Relaxed crystal structures

La(OH)3 (P63/m), relaxed in r2SCAN+rVV10:
{"group": "P6_3/m", "cell": {"a": 6.5, "c": 3.83}, "sites": [["La", "2c", "1/3", "2/3", 0.25], ["O", "6h", 0.3889, 0.0817, 0.25], ["H", "6h", 0.2736, 0.1337, 0.25]]}

LaO(OH) (P21), relaxed in r2SCAN+rVV10:
{"group": "P2_1", "cell": {"a": 6.379, "b": 3.923, "c": 4.353, "beta": 105.93}, "sites": [["La", "2a", 0.1952, 0.75, 0.3262], ["O", "2a", 0.0308, 0.7485, 0.7562], ["O", "2a", 0.5509, 0.7326, 0.7761], ["H", "2a", 0.5352, 0.8602, 0.9603]]}

La2O2(OH)F (P1), relaxed in r2SCAN+rVV10:
{"group": "P1", "cell": {"a": 6.244, "b": 3.949, "c": 4.31, "alpha": 91.76, "beta": 103.58, "gamma": 87.79}, "sites": [["La", "1a", 0.1952, 0.75, 0.3262], ["La", "1a", 0.7968, 0.2699, 0.6948], ["O", "1a", 0.0296, 0.76, 0.7638], ["O", "1a", 0.9678, 0.2603, 0.2534], ["O", "1a", 0.5479, 0.7761, 0.7636], ["F", "1a", 0.4466, 0.2376, 0.248], ["H", "1a", 0.5161, 0.8898, 0.9508]]}

LaO(OH) (P63mc), relaxed in r2SCAN+rVV10:
{"group": "P6_3mc", "cell": {"a": 4.106, "c": 6.738}, "sites": [["La", "2b", "1/3", "2/3", 0], ["O", "2b", "1/3", "2/3", 0.3542], ["O", "2a", 0, 0, 0.1102], ["H", "2a", 0, 0, 0.2527]]}

La(OH)3·H2O (Cm), relaxed in r2SCAN+rVV10:
{"group": "Cm", "cell": {"a": 7.251, "b": 4.143, "c": 6.886, "beta": 112.21}, "sites": [["La", "2a", 0, 0, 0], ["O", "2a", 0.7136, 0, 0.1305], ["O", "2a", 0.291, 0, 0.8851], ["O", "2a", 0.154, 0, 0.4169], ["O", "2a", 0.8614, 0, 0.6028], ["H", "2a", 0.7717, 0, 0.2822], ["H", "2a", 0.2469, 0, 0.7343], ["H", "4b", 0.2375, 0.1964, 0.4851], ["H", "2a", 0.9715, 0, 0.5546]]}

La(OH)3·5H2O (Cm), relaxed in r2SCAN+rVV10:
{"group": "Cm", "cell": {"a": 7.329, "b": 4.174, "c": 13.704, "beta": 91.41}, "sites": [["La", "2a", 0, 0, 0], ["O", "2a", 0.6678, 0, 0.0661], ["O", "2a", 0.3296, 0, 0.9532], ["O", "2a", 0.0045, 0, 0.2078], ["O", "2a", 0.6757, 0, 0.2893], ["O", "2a", 0.6575, 0, 0.4775], ["O", "2a", 0.3244, 0, 0.5523], ["O", "2a", 0.347, 0, 0.7413], ["O", "2a", 0.9986, 0, 0.825], ["H", "2a", 0.682, 0, 0.136], ["H", "2a", 0.3263, 0, 0.8825], ["H", "4b", 0.0674, 0.1861, 0.2383], ["H", "2a", 0.8046, 0, 0.2699], ["H", "2a", 0.6724, 0, 0.3628], ["H", "4b", 0.7209, 0.1897, 0.507], ["H", "2a", 0.4501, 0, 0.5277], ["H", "2a", 0.3347, 0, 0.6258], ["H", "4b", 0.4118, 0.1959, 0.7682], ["H", "2a", 0.1156, 0, 0.7926]]}

La(OH)3·5H2O (P1), relaxed in r2SCAN+rVV10:
{"group": "P1", "cell": {"a": 4.619, "b": 4.933, "c": 8.583, "alpha": 99.89, "beta": 90.83, "gamma": 101.53}, "sites": [["La", "1a", 0, 0, 0], ["O", "1a", 0.5183, 0.1096, 0.0664], ["O", "1a", 0.696, 0.6957, 0.1964], ["O", "1a", 0.0504, 0.7582, 0.4569], ["O", "1a", -0.163, -0.0981, 0.7235], ["O", "1a", 0.0599, 0.4966, 0.9404], ["O", "1a", 0.5592, 0.4123, 0.7508], ["O", "1a", 0.5464, 0.1627, 0.449], ["O", "1a", 0.0778, 0.2683, 0.2966], ["H", "1a", 0.5658, 0.3085, 0.1149], ["H", "1a", 0.5574, 0.8212, 0.2002], ["H", "1a", 0.804, 0.7378, 0.3009], ["H", "1a", 0.0723, 0.4619, 0.3515], ["H", "1a", -0.0312, 0.8096, 0.5659], ["H", "1a", -0.2771, 0.0315, 0.6954], ["H", "1a", 0.2183, 0.4818, 0.8672], ["H", "1a", 0.7263, 0.4056, 0.8236], ["H", "1a", 0.6345, 0.6071, 0.7267], ["H", "1a", 0.5668, 0.2644, 0.5601], ["H", "1a", 0.7431, 0.1838, 0.4059], ["H", "1a", 0.2418, 0.8857, 0.4575], ["H", "1a", 1.2604, 0.2346, 0.3438]]}

La(OH)3·5H2O (Cm), relaxed in r2SCAN+rVV10:
{"group": "Cm", "cell": {"a": 7.234, "b": 4.061, "c": 13.937, "beta": 94.99}, "sites": [["La", "2a", 0, 0, 0], ["O", "2a", 0.6718, 0, 0.0687], ["O", "2a", 0.3217, 0, 0.9497], ["O", "2a", 1.0116, 0, 0.1942], ["O", "2a", 0.6588, 0, 0.3226], ["O", "2a", 0.2778, 0, 0.4597], ["O", "2a", 0.7298, 0, 0.5998], ["O", "2a", 0.3141, 0, 0.7396], ["O", "2a", -0.0236, 0, 0.8234], ["H", "2a", 0.7169, 0, 0.136], ["H", "2a", 0.3109, 0, 0.8799], ["H", "4b", 0.0249, 0.1906, 0.236], ["H", "4b", 0.6796, 0.1885, 0.3652], ["H", "4b", 0.2821, 0.1883, 0.503], ["H", "4b", 0.7518, 0.1885, 0.6427], ["H", "4b", 0.3846, 0.1995, 0.7685], ["H", "2a", 0.0917, 0, 0.7918]]}

La(OH)3·5H2O (Cm), relaxed in r2SCAN+rVV10:
{"group": "Cm", "cell": {"a": 7.178, "b": 4.231, "c": 13.448, "beta": 94.13}, "sites": [["La", "2a", 0, 0, 0], ["O", "2a", 0.6741, 0, 0.0655], ["O", "2a", 0.3282, 0, 0.9473], ["O", "2a", 0.0296, 0, 0.2062], ["O", "2a", 0.6978, 0, 0.2903], ["O", "2a", 0.6831, 0, 0.4778], ["O", "2a", 0.3457, 0, 0.5541], ["O", "2a", 0.3189, 0, 0.7396], ["O", "2a", 0.9592, 0, 0.8164], ["H", "2a", 0.6933, 0, 0.137], ["H", "2a", 0.3186, 0, 0.874], ["H", "4b", 0.0933, 0.185, 0.239], ["H", "2a", 0.8288, 0, 0.2736], ["H", "2a", 0.6949, 0, 0.3667], ["H", "4b", 0.7487, 0.19, 0.5083], ["H", "2a", 0.4752, 0, 0.5347], ["H", "2a", 0.3429, 0, 0.6312], ["H", "2a", 0.185, 0, 0.7463], ["H", "4b", 0.9002, 0.1951, 0.781]]}

La(OH)3·5H2O (Cm), relaxed in r2SCAN+rVV10:
{"group": "Cm", "cell": {"a": 7.336, "b": 4.175, "c": 13.932, "beta": 101.07}, "sites": [["La", "2a", 0, 0, 0], ["O", "2a", 0.6889, 0, 0.0662], ["O", "2a", 0.3147, 0, 0.9532], ["O", "2a", 0.0706, 0, 0.2081], ["O", "2a", 0.7678, 0, 0.2895], ["O", "2a", 0.8158, 0, 0.4782], ["O", "2a", 0.1787, 0, 0.5519], ["O", "2a", 0.2645, 0, 0.7411], ["O", "2a", 0.9428, 0, 0.8246], ["H", "2a", 0.7255, 0, 0.1362], ["H", "2a", 0.289, 0, 0.8823], ["H", "4b", 0.1434, 0.1861, 0.2386], ["H", "2a", 0.8908, 0, 0.2706], ["H", "2a", 0.7867, 0, 0.3632], ["H", "4b", 0.7619, 0.1901, 0.5061], ["H", "2a", 0.0422, 0, 0.5306], ["H", "2a", 0.2089, 0, 0.6256], ["H", "4b", 0.338, 0.1959, 0.7678], ["H", "2a", 0.0498, 0, 0.7924]]}
